Relaxed structures from a DFT study of NH2 adsorbed on a free monolayer of MoS2, with one top S in 16 missing

They can include metastable forms and reference structures, such as a clean host or a free molecule. Learned potentials proposed many of the starting structures, and made any amorphous part.

A slab (H2Mo16NS31, net moment 1 μB), relaxed in r2SCAN+rVV10 with the first atom held:
50
Lattice="12.6927 0 0 -6.3464 10.9922 0 0 0 20" pbc="T T F"
S 1.587 0.916 5.052
S 11.087 1.014 4.941
S 3.101 9.167 4.941
S 4.735 0.952 5.037
S 7.901 0.961 5.004
S 0.002 3.695 5.025
S 6.326 3.707 5.036
S 9.499 3.72 5.01
S -1.598 6.445 5.02
S 1.583 6.434 5.025
S 7.909 6.455 5.044
S -3.2 9.198 5.044
S -0.036 9.189 5.01
S 6.337 9.192 5.044
S 3.171 3.691 5.05
S 4.782 6.452 5.051
Mo 4.671 10.153 6.411
Mo 9.505 1.876 6.544
Mo 1.564 10.106 6.544
Mo -0.01 1.852 6.57
Mo 3.157 1.855 6.606
Mo 6.329 1.868 6.581
Mo -1.596 4.611 6.573
Mo 1.578 4.611 6.589
Mo 4.755 4.622 6.606
Mo 7.923 4.61 6.586
Mo -3.176 7.356 6.586
Mo -0.008 7.36 6.573
Mo 3.173 7.366 6.57
Mo 6.358 7.382 6.625
Mo -4.779 10.079 6.625
Mo -1.595 10.109 6.587
N 6.642 9.015 8.037
S 4.756 0.946 8.148
S 7.932 0.943 8.106
S 11.093 0.905 8.076
S -0.015 3.685 8.13
S 6.342 3.692 8.148
S 9.517 3.681 8.125
S -1.585 6.437 8.134
S 7.944 6.422 8.149
S 1.583 6.454 8.13
S -3.153 9.185 8.149
S 0.006 9.193 8.125
S 3.198 9.216 8.076
S 1.55 0.929 8.155
S 3.16 3.698 8.154
S 4.753 6.476 8.155
H 5.826 9.485 8.426
H 7.169 8.711 8.855
